Relaxed point defects in ZrF4 (P21/c)

Each is one defect in a periodic cell, named by the atoms that it adds and removes. Nearby atoms may have rearranged, and its site needn't be the most stable one. Unless it was free, the lattice is the bulk crystal's, which may come from another functional.

One interstitial Cu atom (CuF64Zr16, charge -1), loosely relaxed in r2SCAN:
81
Lattice="-3.3907 5.6021 -7.6795 -3.3907 -5.6021 -7.6795 -11.1778 0 -0.0154" pbc="T T T"
Zr -17.192 0.916 -14.042
Zr -11.541 0.912 -14.036
F -15.676 -0.256 -13.301
F -10.027 -0.255 -13.348
F -7.452 -0.277 -13.122
F -13.064 -0.181 -13.072
Zr -14.291 -1.818 -12.748
F -11.546 1.313 -11.866
F -6.097 1.293 -11.885
F -8.587 1.815 -11.867
F -14.187 1.853 -11.706
F -7.052 -2.047 -11.44
F -12.778 -1.856 -11.267
F -9.669 -1.262 -11.176
F -15.373 -1.335 -11.099
Zr -7.089 -3.746 -10.182
Zr -7.232 1.719 -10.177
Zr -12.655 1.808 -10.231
Zr -12.656 -3.714 -10.146
F -7.705 -0.315 -9.912
F -13.955 0.247 -9.866
F -9.325 1.185 -9.75
F -11.5 0.082 -9.694
F -5.498 0.422 -9.673
F -11.126 -2.582 -9.513
F -5.651 3.014 -9.516
F -5.594 -2.56 -9.437
F -11.196 3.022 -9.406
F -14.146 2.949 -9.267
F -8.346 3.265 -9.262
F -14.168 -2.585 -9.231
F -8.532 -2.627 -9.245
Zr -9.674 -0.789 -9.028
Zr -4.232 4.592 -9.005
Zr -9.794 4.665 -8.959
Zr -4.224 -0.925 -8.929
F -12.721 -4.16 -8.024
F -7.104 -4.217 -8.045
F -12.644 1.442 -7.983
F -7.231 1.441 -8.034
F -4.176 -4.784 -7.825
F -9.728 -4.729 -7.827
F -4.106 0.89 -7.742
F -13.824 -0.89 -7.484
F -8.265 -0.821 -7.469
Cu -10.49 1.22 -7.529
F -13.835 4.694 -7.53
F -8.273 4.715 -7.429
F -10.77 -1.536 -7.296
F -5.294 -1.419 -7.284
F -10.844 4.138 -7.267
F -5.241 4.07 -7.311
Zr -13.773 0.899 -6.309
Zr -8.196 0.941 -6.282
F -3.806 -3.002 -6.167
F -3.775 2.571 -6.065
F -9.365 -3.055 -6.048
F -9.369 2.709 -5.96
F -12.405 -3.08 -5.854
F -6.812 -3.063 -5.919
F -6.799 2.571 -5.871
F -12.349 2.534 -5.838
F -12.231 -0.274 -5.64
F -6.695 -0.336 -5.562
F -4.08 -0.237 -5.402
F -9.625 -0.281 -5.292
Zr -10.866 -1.917 -5.179
Zr -5.314 -1.906 -5.131
Zr -5.287 3.698 -5.146
F -2.624 1.277 -4.185
F -8.228 1.392 -4.143
F -10.82 1.947 -3.958
F -5.261 1.902 -3.997
F -3.789 -1.994 -3.728
F -9.32 -1.994 -3.646
F -11.907 -1.402 -3.484
F -6.371 -1.46 -3.423
F -10.534 0.21 -2.221
F -4.966 0.233 -2.243
F -7.919 0.209 -2.016
F -2.326 0.201 -2.039

One interstitial Cu atom (CuF64Zr16, atomic moments summing to 0.8 μB), loosely relaxed in r2SCAN:
81
Lattice="-3.3907 5.6021 -7.6795 -3.3907 -5.6021 -7.6795 -11.1778 0 -0.0154" pbc="T T T"
Zr -17.138 0.891 -14.08
Zr -11.587 0.92 -14.08
F -15.649 -0.271 -13.332
F -10.073 -0.206 -13.319
F -13.043 -0.219 -13.111
F -7.464 -0.233 -13.141
F -6.025 1.327 -11.899
F -11.615 1.451 -11.913
F -8.597 1.92 -11.739
F -14.19 1.964 -11.693
F -12.737 -1.92 -11.353
F -7.179 -1.921 -11.375
F -9.785 -1.371 -11.178
F -15.351 -1.349 -11.16
Zr -12.685 -3.743 -10.224
Zr -12.694 1.843 -10.215
Zr -7.069 1.833 -10.206
F -13.932 0.219 -9.964
F -8.33 0.195 -9.985
F -11.344 0.21 -9.792
F -5.717 0.207 -9.745
F -11.172 -2.589 -9.489
F -5.602 -2.57 -9.501
F -11.168 3.034 -9.529
F -5.575 3.019 -9.483
F -14.158 -2.6 -9.276
F -8.577 -2.591 -9.31
F -14.162 3.001 -9.28
F -8.56 3.023 -9.327
Zr -4.215 -0.951 -9.011
Zr -9.818 -0.936 -9.033
Zr -9.8 4.647 -8.989
F -12.709 -4.19 -8.084
F -7.153 -4.152 -8.061
F -12.694 1.443 -8.09
F -7.125 1.412 -8.11
F -9.751 0.885 -7.951
F -9.743 -4.74 -7.874
F -4.138 -4.732 -7.851
F -4.162 0.879 -7.863
F -13.831 -0.86 -7.595
F -8.294 -0.919 -7.54
F -13.835 4.691 -7.542
F -8.251 4.703 -7.52
F -5.203 -1.526 -7.329
F -10.877 -1.435 -7.345
F -10.862 4.155 -7.336
F -5.286 4.161 -7.327
Zr -8.241 0.932 -6.397
Zr -13.781 0.966 -6.428
F -9.457 -3.061 -6.123
F -3.75 -3.028 -6.118
F -9.465 2.611 -6.082
F -3.849 2.591 -6.108
F -12.371 -3.103 -5.927
F -6.813 -2.986 -5.903
F -12.394 2.547 -5.917
F -6.844 2.586 -5.893
F -6.446 -0.158 -5.733
F -12.448 -0.332 -5.648
F -10.065 0.076 -5.474
F -3.989 -0.235 -5.448
Zr -5.181 -1.876 -5.192
Zr -10.96 -1.804 -5.205
Zr -10.9 3.725 -5.151
Zr -5.34 3.727 -5.174
Cu -8.074 -1.295 -4.974
F -8.262 1.314 -4.213
F -2.647 1.38 -4.229
F -5.253 1.901 -4.034
F -10.885 1.957 -3.963
F -3.718 -1.923 -3.683
F -9.402 -1.819 -3.611
F -6.358 -1.367 -3.547
F -11.969 -1.345 -3.473
Zr -3.706 1.861 -2.563
F -10.526 0.212 -2.258
F -4.943 0.199 -2.265
F -7.906 0.196 -2.079
F -2.338 0.24 -2.049
Zr -0.835 -0.941 -1.322

One interstitial Na atom (F160NaZr40, charge +1), loosely relaxed in r2SCAN:
201
Lattice="2.1982 11.2041 -7.6718 -3.3907 -11.2041 -7.6795 -13.376 0 7.6564" pbc="T T T"
F -4.502 -0.248 -13.3
F -1.93 -0.222 -13.061
Zr -3.15 -1.893 -12.809
F -3.065 -3.699 -11.671
F -3.037 1.927 -11.681
F -1.581 -1.924 -11.346
F -1.559 3.691 -11.342
F -4.174 -1.356 -11.135
Zr -7.085 1.872 -10.211
Zr -1.497 1.877 -10.192
F -2.717 -5.391 -9.917
F -8.287 0.195 -9.941
F -2.736 0.227 -9.917
F -5.703 0.255 -9.717
F -0.114 5.837 -9.697
F -5.583 -2.56 -9.47
F 0.015 3.043 -9.464
F -5.599 3.057 -9.475
F -2.971 -8.179 -9.312
F -8.548 -2.621 -9.29
F -2.972 -2.58 -9.267
F -2.982 3.022 -9.275
Zr -4.204 -6.537 -8.986
Zr -9.747 -0.992 -9.021
Zr -4.212 -0.931 -8.978
Zr -4.224 4.67 -8.985
F -7.116 -4.162 -8.056
F -7.102 1.461 -8.042
F -1.543 1.455 -8.048
F -1.541 7.041 -8.048
F -9.567 0.826 -7.889
F -4.123 -4.726 -7.843
F -4.145 0.884 -7.832
F -4.152 6.489 -7.846
Na -11.051 2.12 -7.573
F -8.244 -6.483 -7.519
F -2.632 -6.497 -7.516
F -13.893 -0.903 -7.486
F -8.182 -0.929 -7.512
F -2.651 -0.879 -7.515
F -2.67 4.714 -7.513
F -5.247 -7.051 -7.311
F -5.242 -1.456 -7.297
F -10.825 -1.411 -7.34
F -5.263 4.153 -7.304
F 0.32 4.154 -7.297
F 0.303 9.735 -7.287
Zr -8.17 -4.66 -6.386
Zr -2.573 -4.674 -6.372
Zr -2.588 0.936 -6.368
Zr -2.599 6.532 -6.381
Zr -13.872 0.897 -6.333
Zr -8.083 0.906 -6.343
F -3.82 -8.604 -6.081
F -9.416 -3.007 -6.103
F -3.806 -3.035 -6.084
F -9.468 2.536 -6.091
F -3.839 2.577 -6.076
F -3.829 8.184 -6.086
F -6.801 -8.64 -5.884
F -12.399 -3.003 -5.896
F -6.792 -3.042 -5.885
F -12.331 2.581 -5.901
F -6.823 2.576 -5.875
F -1.234 2.573 -5.889
F -1.24 8.15 -5.881
F -12.244 -0.171 -5.708
F -12.261 -5.827 -5.642
F -6.673 -5.837 -5.644
F -6.621 -0.24 -5.612
F -1.084 -0.24 -5.636
F -6.677 5.373 -5.646
F -1.092 5.366 -5.646
F -9.644 -0.185 -5.478
F -9.619 5.394 -5.453
F -9.648 -5.82 -5.444
F -4.053 -5.828 -5.445
F -4.045 -0.237 -5.426
F -4.075 5.388 -5.437
Zr -10.898 -7.46 -5.163
Zr -10.887 -1.84 -5.175
Zr 0.263 3.748 -5.164
Zr -5.316 -7.452 -5.142
Zr -5.278 -1.892 -5.14
Zr -5.302 3.746 -5.142
Zr -10.871 3.81 -5.06
F -8.233 -9.834 -4.208
F -2.627 -4.271 -4.206
F -13.817 -4.24 -4.224
F -8.219 -4.232 -4.231
F -13.819 1.357 -4.229
F -8.221 1.362 -4.21
F -2.635 1.357 -4.209
F -2.631 6.942 -4.219
F -8.216 6.969 -4.216
F -10.839 -9.279 -4.003
F -5.227 -3.707 -4.008
F -10.815 -3.647 -4.033
F -5.24 1.926 -4.008
F -10.822 1.966 -3.98
F -5.231 7.526 -4.013
F -9.37 -7.507 -3.661
F -9.325 -1.881 -3.711
F -3.734 -1.94 -3.671
F -9.315 3.719 -3.664
F -3.751 3.694 -3.678
F -3.747 9.286 -3.678
F -6.369 -6.95 -3.473
F -11.956 -6.943 -3.475
F -6.331 -1.36 -3.472
F -0.782 -1.373 -3.468
F -11.944 -1.311 -3.517
F -6.358 4.261 -3.474
F -0.765 4.252 -3.48
F -6.36 9.859 -3.475
F -11.966 4.277 -3.449
Zr -9.249 -3.696 -2.562
Zr -3.684 -3.758 -2.532
Zr -14.877 -3.728 -2.548
Zr -9.257 1.863 -2.518
Zr -3.682 1.873 -2.536
Zr -9.272 7.47 -2.541
Zr -3.663 7.452 -2.547
F -10.486 -5.352 -2.297
F -10.51 0.229 -2.257
F -4.929 -5.394 -2.241
F -4.92 0.228 -2.25
F -10.513 5.825 -2.244
F -4.92 5.821 -2.248
F -13.494 -5.345 -2.064
F -7.901 -5.339 -2.059
F -13.498 0.249 -2.065
F -13.465 -10.904 -1.966
F -7.893 0.243 -2.049
F -2.326 0.229 -2.049
F -7.905 5.848 -2.045
F -2.303 5.839 -2.048
F -13.443 -8.161 -1.817
F -13.36 -2.552 -1.836
F -2.184 -2.58 -1.785
F -7.762 -2.537 -1.813
F -7.764 3.042 -1.799
F -2.179 3.042 -1.802
F -7.766 8.646 -1.808
F -10.819 -8.199 -1.582
F -10.746 -2.555 -1.645
F -5.152 -2.583 -1.601
F -10.734 3.039 -1.603
F -5.16 3.03 -1.606
F -10.751 8.63 -1.607
Zr -11.95 -6.455 -1.37
Zr -0.855 -0.96 -1.296
Zr -12.001 -0.928 -1.331
Zr -6.386 -0.931 -1.311
Zr -11.991 4.673 -1.292
Zr -6.401 4.673 -1.311
F -15.091 -9.791 -0.402
F -14.905 -4.153 -0.391
F -9.316 -4.118 -0.4
F -9.313 1.452 -0.382
F -3.735 1.457 -0.376
F -9.327 7.062 -0.375
F -11.897 -4.672 -0.21
F -11.924 0.889 -0.191
F -6.329 0.892 -0.17
F -11.927 6.492 -0.168
F -6.335 6.493 -0.173
F -0.826 0.856 -0.128
F -10.418 -6.448 0.115
F -10.441 -0.881 0.139
F -4.844 -0.877 0.16
F -10.441 4.725 0.17
F -12.989 -6.989 0.34
F -13.038 -1.452 0.345
F -7.441 -1.442 0.363
F -7.455 4.158 0.366
Zr -10.344 -4.633 1.282
Zr -10.375 0.93 1.281
Zr -4.781 0.946 1.301
Zr -10.373 6.552 1.304
F -11.608 -3.014 1.587
F -11.625 2.569 1.582
F -6.029 2.588 1.602
F -11.631 8.182 1.599
F -14.581 -3.054 1.778
F -8.995 -3.028 1.78
F -9.012 2.564 1.796
F -14.435 -5.843 2.034
F -8.875 -0.242 2.024
F -11.854 -0.224 2.217
F -6.261 -0.208 2.237
F -11.855 5.386 2.226
Zr -13.099 -1.865 2.516
Zr -7.489 -1.857 2.517
F -10.421 1.314 3.453
F -13.061 1.889 3.62
F -13.014 -3.693 3.656
F -11.547 -1.91 3.994
F -11.555 3.653 3.954
Zr -11.54 1.834 5.049
F -12.745 0.197 5.409
